Relaxed structures from a DFT study of interstitial H in amorphous In2O3

They can include metastable forms and reference structures, such as a clean host or a free molecule. Learned potentials proposed many of the starting structures, and made any amorphous part.

A periodic cell (1 H, 72 In and 108 O atoms, charge -1), relaxed in r2SCAN:
181
Lattice="13.4489 0 0 0 13.4489 0 0 0 13.4489" pbc="T T T"
In 5.421 0.935 0.099
In 2.257 7.6 0.125
O 9.121 3.929 0.264
In 2.566 12.415 0.266
In 13.396 10.355 0.416
O 9.756 0.599 0.477
O 3.979 6.523 0.533
O 3.441 0.823 0.688
In 5.327 10.697 0.65
In 10.758 8.297 0.838
O 12.241 1.717 0.897
O 6.893 2.058 0.931
O 1.72 9.429 1.005
In 8.559 12.131 1.112
In 11.734 13.116 1.082
In 7.989 5.526 1.239
O 7.119 7.511 1.177
In 10.208 2.522 1.335
O 0.573 12.334 1.254
In 2.154 2.29 1.356
O 0.99 6.474 1.413
O 7.284 10.498 1.369
In 12.673 5.051 1.623
O 3.524 3.894 1.677
O 3.788 11.658 1.731
O 4.621 9.064 1.788
O 10.482 11.593 1.784
O 12.357 9.434 1.974
O 0.727 3.65 2.111
O 11.586 6.754 2.07
In 5.113 7.107 2.174
O 6.162 5.147 2.541
O 9.64 8.693 2.706
In 7.578 9.007 2.723
In 2.945 10.011 2.722
O 11.38 3.701 2.758
In 7.351 1.484 2.95
In 2.037 5.191 2.877
In 13.377 7.809 2.908
O 7.818 12.965 2.857
O 8.931 2.708 2.986
In 12.865 2.249 3.142
O 1.423 1.244 3.193
O 8.85 5.652 3.218
O 12.056 0.28 3.294
In 4.781 3.808 3.392
In 11.03 10.271 3.374
In 0.576 12.74 3.362
O 3.577 6.431 3.553
O 5.484 1.932 3.7
O 0.207 5.841 3.797
In 10.373 6.982 3.864
O 6.412 7.652 3.942
O 1.454 8.793 3.888
O 2.066 11.534 4.074
O 12.728 11.288 4.306
O 2.909 3.745 4.401
In 9.879 3.838 4.438
In 7.047 5.739 4.42
O 11.892 8.405 4.47
O 7.344 10.108 4.538
O 3.926 9.656 4.594
O 9.844 11.247 4.838
In 7.613 12.231 4.827
O 5.512 12.552 4.953
O 13.426 2.971 5.074
In 2.906 7.72 5.097
In 1.908 2.014 5.187
O 10.964 5.449 5.313
In 11.439 12.709 5.271
O 7.65 0.901 5.4
O 5.502 4.508 5.383
In 0.777 10.205 5.438
In 5.718 9.122 5.5
In 3.647 11.849 5.476
In 5.495 1.058 5.601
O 10.462 2.185 5.603
In 13.16 5.134 5.661
O 9.478 7.797 5.717
O 8.212 4.676 5.804
O 13.307 0.23 5.933
O 3.352 0.657 5.948
O 1.911 5.99 6.167
In 8.783 9.778 6.157
In 3.515 4.707 6.268
O 4.646 7.471 6.325
In 11.499 8.289 6.55
O 1.864 8.757 6.637
In 12.22 2.097 6.746
O 12.644 9.998 6.835
O 1.967 11.398 6.794
O 7.797 11.53 6.934
In 9.03 1.31 6.997
O 4.752 10.661 6.961
O 10.418 13.069 7.018
O 2.365 3.032 7.086
In 9.302 6.03 7.061
O 12.82 6.763 7.093
O 7.114 8.804 7.216
In 6.579 4.08 7.295
O 5.49 2.131 7.445
O 12.832 4.036 7.467
In 0.909 12.979 7.687
In 1.297 7.149 7.896
O 10.112 10.109 7.888
O 4.68 5.081 7.979
In 3.156 9.802 7.989
In 5.603 7.235 8.128
In 3.586 1.616 8.208
O 8.034 2.865 8.212
O 7.378 5.961 8.156
O 10.452 7.425 8.279
In 6.402 10.637 8.313
O 0.059 1.425 8.389
O 10.765 1.84 8.38
O 10.226 4.752 8.401
In 9.246 12.053 8.52
O 8.062 0.305 8.721
In 0.922 3.359 8.765
In 12.035 5.624 8.781
In 12.202 10.315 8.806
O 2.605 13.381 8.771
O 2.847 7.888 9.064
O 0.821 5.577 9.221
O 5.209 9.07 9.152
O 13.07 12.159 9.242
In 9.233 8.755 9.399
In 6.617 1.619 9.51
O 0.018 8.678 9.485
In 9.683 3.162 9.561
In 11.885 0.665 9.691
O 2.821 3.04 9.741
O 8.114 10.564 9.788
O 2.509 10.702 9.785
O 5.678 11.857 9.892
In 4.301 4.626 10
O 4.653 1.027 10.122
O 6.213 3.774 10.115
In 7.369 5.634 10.302
O 5.429 6.507 10.281
In 3.723 12.396 10.302
O 10.413 12.62 10.318
O 10.992 9.519 10.407
In 1.825 8.875 10.595
O 13.375 3.603 10.662
O 11.579 6.094 10.812
O 8.132 7.567 10.763
O 8.833 4.387 11.075
In 12.367 7.935 11.134
In 5.032 8.383 11.07
O 10.704 2.119 11.183
In 1.07 5.191 11.314
In 0.463 12.222 11.319
O 13.051 0.644 11.39
O 7.628 1.504 11.419
In 3.021 1.912 11.547
In 6.95 11.446 11.452
O 3.133 5.057 11.668
O 2.377 13.318 11.708
In 9.44 0.541 11.785
O 0.932 7.21 11.852
In 10.478 10.901 11.896
O 3.284 8.708 12.058
In 10.376 5.143 12.309
O 6.311 9.53 12.276
H 3.503 10.303 12.272
In 12.854 2.466 12.375
O 3.898 11.204 12.406
O 8.745 12.052 12.389
O 4.783 2.699 12.497
In 7.374 3.212 12.535
O 1.523 2.684 12.84
In 7.946 8.219 12.789
O 12.114 11.798 12.818
O 12.248 8.858 12.899
O 6.568 5.057 13.013
O 9.505 9.504 13.102
O 12.106 4.371 13.182
O 6.192 12.517 13.184
In 4.459 4.641 13.316
O 9.472 6.696 13.416

A periodic cell (1 H, 72 In and 108 O atoms, charge -1), relaxed in HSE06:
181
Lattice="13.4489 0 0 0 13.4489 0 0 0 13.4489" pbc="T T T"
In 5.376 0.917 0.135
In 2.25 7.598 0.124
O 9.103 3.932 0.265
In 2.572 12.412 0.258
In 13.386 10.345 0.407
O 9.756 0.616 0.48
O 3.945 6.49 0.543
In 5.308 10.688 0.647
O 3.442 0.78 0.809
In 10.762 8.284 0.841
O 12.242 1.697 0.907
O 6.883 2.016 0.911
O 1.692 9.394 1.019
In 8.552 12.122 1.132
In 11.704 13.114 1.105
In 7.982 5.536 1.227
O 7.124 7.514 1.152
O 0.587 12.309 1.246
In 10.241 2.552 1.313
In 2.168 2.278 1.384
O 0.979 6.462 1.419
O 7.262 10.503 1.37
In 12.679 5.04 1.631
O 3.531 3.882 1.691
O 3.768 11.622 1.722
O 4.598 9.047 1.762
O 10.453 11.618 1.84
O 12.348 9.43 1.974
O 0.736 3.644 2.124
O 11.594 6.743 2.076
In 5.102 7.108 2.155
O 6.157 5.169 2.544
O 9.637 8.684 2.699
In 7.582 9.01 2.71
In 2.934 9.996 2.719
O 11.402 3.687 2.77
In 7.378 1.486 2.922
In 2.037 5.197 2.876
In 13.378 7.805 2.909
O 7.793 12.961 2.861
O 8.967 2.687 2.973
O 1.416 1.236 3.218
In 12.874 2.234 3.155
O 8.848 5.658 3.202
O 12.087 0.265 3.308
In 0.583 12.72 3.333
In 4.791 3.829 3.396
In 11.035 10.258 3.376
O 3.562 6.45 3.535
O 5.543 1.98 3.703
O 0.224 5.84 3.818
In 10.37 6.981 3.858
O 6.416 7.666 3.918
O 1.442 8.794 3.897
O 2.065 11.533 4.075
O 12.74 11.28 4.313
O 2.93 3.762 4.405
In 9.882 3.837 4.427
In 7.053 5.763 4.4
O 11.887 8.389 4.462
O 7.347 10.112 4.529
O 3.925 9.651 4.58
In 7.576 12.227 4.833
O 9.873 11.196 4.857
O 5.486 12.561 4.959
O 13.432 2.947 5.09
In 2.912 7.728 5.089
In 1.931 2.047 5.179
O 10.962 5.448 5.296
In 11.445 12.656 5.306
O 7.645 0.876 5.401
O 5.506 4.555 5.372
In 0.779 10.211 5.447
In 5.714 9.134 5.483
In 3.628 11.863 5.479
In 5.498 1.069 5.574
O 10.444 2.239 5.646
In 13.142 5.118 5.658
O 9.493 7.802 5.724
O 8.212 4.713 5.786
O 3.355 0.684 5.922
O 13.215 0.21 6.029
O 1.944 6.003 6.172
In 8.782 9.78 6.162
In 3.529 4.715 6.276
O 4.649 7.496 6.323
In 11.508 8.277 6.538
O 1.868 8.766 6.627
In 12.207 2.086 6.769
O 1.948 11.421 6.789
O 12.642 9.973 6.851
O 7.777 11.511 6.932
In 9.018 1.308 6.986
O 4.74 10.664 6.953
O 10.349 13.059 6.988
O 2.373 3.047 7.085
In 9.315 6.032 7.058
O 12.825 6.756 7.09
O 7.103 8.808 7.188
In 6.594 4.091 7.255
O 5.487 2.172 7.382
O 12.833 4.032 7.469
In 0.891 12.984 7.724
In 1.306 7.15 7.872
O 10.103 10.131 7.911
O 4.707 5.085 7.972
In 3.16 9.795 7.972
O 7.391 5.961 8.141
In 5.634 7.239 8.101
In 3.606 1.635 8.182
O 8.032 2.88 8.202
O 10.452 7.44 8.27
In 6.388 10.629 8.308
O 0.051 1.442 8.431
O 10.758 1.814 8.389
O 10.234 4.764 8.41
In 9.217 12.066 8.518
O 8.034 0.312 8.688
O 2.609 13.413 8.746
In 0.923 3.354 8.767
In 12.037 5.637 8.776
In 12.191 10.321 8.813
O 2.809 7.91 9.059
O 5.214 9.047 9.128
O 0.815 5.58 9.19
O 13.053 12.159 9.26
In 9.254 8.775 9.412
In 6.636 1.644 9.497
In 9.687 3.159 9.55
O 0.008 8.716 9.523
In 11.879 0.67 9.726
O 2.838 3.055 9.722
O 8.099 10.568 9.786
O 2.556 10.707 9.753
O 5.658 11.822 9.902
O 4.686 1.049 10.039
In 4.343 4.627 9.986
O 6.234 3.787 10.143
In 7.395 5.639 10.271
O 5.46 6.518 10.267
In 3.721 12.422 10.267
O 10.382 12.634 10.331
O 10.991 9.538 10.429
In 1.825 8.921 10.588
O 0.013 3.615 10.712
O 11.608 6.097 10.816
O 8.169 7.562 10.756
In 5.025 8.388 11.043
O 8.853 4.405 11.061
In 12.372 7.944 11.144
O 10.706 2.109 11.162
In 1.131 5.241 11.253
O 13.054 0.637 11.414
O 7.672 1.543 11.387
In 0.463 12.216 11.365
In 3.006 1.938 11.516
In 6.929 11.44 11.458
O 3.167 5.027 11.645
O 2.449 13.351 11.706
In 9.441 0.548 11.804
O 0.95 7.215 11.843
In 10.448 10.923 11.9
O 3.282 8.683 12.034
In 10.377 5.148 12.303
O 6.318 9.51 12.251
H 3.483 10.282 12.284
In 12.895 2.465 12.399
O 3.874 11.175 12.424
O 8.714 12.062 12.408
O 4.734 2.655 12.518
In 7.381 3.198 12.55
In 7.96 8.224 12.773
O 1.541 2.623 12.879
O 12.266 8.81 12.924
O 12.052 11.789 12.874
O 6.543 5.004 13.055
O 9.517 9.497 13.103
O 12.032 4.309 13.233
O 6.135 12.513 13.159
In 4.447 4.615 13.322
O 9.477 6.693 13.409

A periodic cell (72 In and 108 O atoms), relaxed in r2SCAN:
180
Lattice="13.4489 0 0 0 13.4489 0 0 0 13.4489" pbc="T T T"
In 2.295 7.647 0.129
O 3.568 0.952 0.289
O 9.183 4.004 0.304
In 2.742 12.425 0.285
O 9.735 0.622 0.365
In 13.421 10.366 0.524
In 5.382 10.741 0.549
O 3.894 6.489 0.729
In 10.799 8.296 0.835
O 12.223 1.748 0.862
O 6.617 2.171 0.855
O 1.811 9.55 0.906
In 8.525 12.166 0.992
In 11.734 13.172 0.995
O 7.141 7.562 1.229
O 0.652 12.341 1.196
In 2.246 2.256 1.34
In 10.152 2.48 1.339
In 8.011 5.604 1.317
O 0.986 6.538 1.396
O 7.308 10.518 1.389
In 12.682 5.064 1.629
O 10.567 11.58 1.591
O 3.558 3.864 1.683
O 4.656 9.083 1.731
O 3.909 11.728 1.812
O 12.38 9.401 1.993
O 0.756 3.647 2.054
O 11.584 6.759 2.079
In 5.143 7.147 2.247
O 6.166 5.167 2.647
In 7.209 1.485 2.741
O 11.363 3.681 2.695
O 9.662 8.735 2.707
In 3.029 10.037 2.695
In 2.085 5.22 2.79
In 7.591 9.056 2.76
O 7.905 13.026 2.813
O 8.827 2.705 2.946
In 13.38 7.784 2.962
O 1.497 1.235 3.131
In 12.883 2.265 3.091
O 12.125 0.282 3.225
O 8.839 5.673 3.277
In 11.031 10.319 3.318
In 0.614 12.739 3.296
In 4.796 3.8 3.419
O 3.598 6.424 3.598
O 5.466 1.921 3.758
O 0.232 5.806 3.75
O 1.49 8.821 3.836
In 10.371 7.021 3.879
O 6.466 7.643 4.002
O 2.087 11.534 4.063
O 12.744 11.31 4.253
O 2.923 3.79 4.391
In 9.858 3.884 4.35
In 7.012 5.699 4.538
O 11.909 8.44 4.478
O 3.989 9.626 4.582
O 7.335 10.164 4.556
O 9.87 11.312 4.786
In 7.609 12.279 4.773
O 0.027 2.971 5.019
O 5.513 12.584 4.971
In 1.954 2.058 5.115
In 2.903 7.739 5.089
O 10.998 5.445 5.235
In 11.471 12.708 5.283
O 7.643 0.9 5.431
O 10.605 2.189 5.401
In 0.776 10.228 5.397
In 3.697 11.785 5.442
O 5.497 4.387 5.547
In 13.147 5.157 5.628
In 5.759 9.031 5.564
In 5.521 1.069 5.662
O 9.473 7.838 5.704
O 8.235 4.626 5.848
O 13.284 0.213 5.979
O 3.329 0.7 5.978
O 1.853 6.014 6.142
In 8.795 9.88 6.149
In 3.483 4.758 6.276
O 4.64 7.339 6.302
In 11.458 8.348 6.548
O 1.835 8.792 6.607
In 9.177 1.423 6.735
In 12.31 2.126 6.677
O 12.653 10.053 6.806
O 1.995 11.438 6.778
O 4.733 10.583 6.955
O 7.793 11.67 6.982
O 10.343 13.111 7.003
O 2.291 3.068 7.069
In 9.146 6.123 7.065
O 12.754 6.791 7.066
O 7.214 8.881 7.169
O 12.822 4.062 7.447
In 6.488 3.978 7.522
O 5.447 1.89 7.669
In 0.978 13.007 7.716
In 1.221 7.173 7.849
O 10.15 10.126 7.842
In 3.084 9.869 7.981
In 3.434 1.588 8.093
O 4.454 4.981 8.131
O 7.215 5.963 8.127
O 10.765 1.973 8.207
O 8.001 2.501 8.164
In 5.111 7.054 8.292
O 10.408 7.427 8.263
In 6.404 10.553 8.287
O 0.078 1.434 8.412
O 10.085 4.806 8.381
In 9.227 12.078 8.555
In 11.941 5.638 8.728
In 0.917 3.409 8.789
In 12.22 10.332 8.783
O 2.925 7.8 8.89
O 2.685 13.342 8.911
O 0.746 5.625 9.211
O 5.247 8.963 9.171
O 13.175 12.129 9.219
In 9.224 8.759 9.375
In 9.536 3.187 9.466
O 0.101 8.703 9.475
In 11.753 0.806 9.604
In 6.526 1.483 9.668
O 8.13 10.512 9.723
O 2.822 2.847 9.774
O 6.274 3.711 9.773
O 2.425 10.605 9.837
O 5.604 11.738 9.806
O 7.979 13.381 9.782
In 4.307 4.404 10.234
O 10.605 12.53 10.175
In 7.354 5.712 10.252
O 5.383 6.404 10.439
O 11.028 9.499 10.355
In 3.711 12.205 10.511
In 1.984 8.677 10.553
O 13.35 3.631 10.659
O 11.569 6.137 10.781
O 8.136 7.596 10.785
O 4.751 0.737 10.863
O 10.441 2.074 10.981
O 8.77 4.438 11.074
In 12.397 7.972 11.107
In 5.191 8.415 11.137
In 0.295 12.508 11.183
In 0.971 5.27 11.312
In 7.05 11.574 11.287
O 12.806 0.823 11.374
In 9.239 0.486 11.578
In 2.962 1.788 11.646
O 7.403 1.624 11.665
O 2.994 5.183 11.686
O 2.11 13.145 11.767
O 0.888 7.288 11.868
In 10.623 10.835 11.912
O 3.384 8.51 12.02
O 4.73 3.079 12.134
In 10.362 5.204 12.281
O 6.434 9.617 12.258
O 8.93 11.985 12.298
In 12.885 2.577 12.429
O 4.052 11.402 12.454
O 12.401 11.747 12.639
In 7.435 3.384 12.669
In 7.981 8.264 12.826
O 12.247 9 12.845
In 5.603 0.953 12.931
O 1.498 2.629 12.872
O 12.155 4.486 13.127
O 6.576 5.187 13.125
O 9.571 9.502 13.114
O 6.532 12.545 13.171
In 4.421 4.733 13.329
O 9.488 6.729 13.434
